Relaxed crystal structures

BaIn2Se4 (Fddd), relaxed in HSEsol:
{"group": "Fddd", "origin": 2, "cell": {"a": 13.508, "b": 22.4, "c": 22.734}, "sites": [["Ba", "8a", 0.125, 0.125, 0.125], ["Ba", "8b", 0.125, 0.125, 0.625], ["Ba", "16g", 0.125, 0.125, 0.3729], ["In", "32h", 0.0864, 0.3047, 0.2498], ["In", "32h", 0.1249, 0.2615, 0.7506], ["Se", "32h", 0.0011, 0.2501, 0.3364], ["Se", "32h", 0.0013, 0.2503, 0.664], ["Se", "32h", 0.0053, 0.0928, 0.2489], ["Se", "32h", 0.0172, 0.0852, 0.7512]]}

CaLa2Se4 (I-42d), relaxed in HSEsol:
{"group": "I-42d", "cell": {"a": 8.908, "c": 8.987}, "sites": [["Ca", "4a", 0, 0, 0], ["La", "8d", 0.3714, 0.25, 0.125], ["Se", "16e", 0.0744, 0.3217, 0.9486]]}

PbLa2Se4 (I-42d), relaxed in HSEsol:
{"group": "I-42d", "cell": {"a": 9.026, "c": 9.018}, "sites": [["Pb", "4a", 0, 0, 0], ["La", "8d", 0.3665, 0.25, 0.125], ["Se", "16e", 0.0756, 0.3271, 0.9453]]}

CaSm2Se4 (I-42d), relaxed in HSEsol:
{"group": "I-42d", "cell": {"a": 8.722, "c": 8.772}, "sites": [["Ca", "4a", 0, 0, 0], ["Sm", "8d", 0.3731, 0.25, 0.125], ["Se", "16e", 0.0743, 0.3226, 0.9449]]}

SrSm2Se4 (I-42d), relaxed in HSEsol:
{"group": "I-42d", "cell": {"a": 8.854, "c": 8.833}, "sites": [["Sr", "4a", 0, 0, 0], ["Sm", "8d", 0.3737, 0.25, 0.125], ["Se", "16e", 0.0764, 0.3278, 0.9414]]}
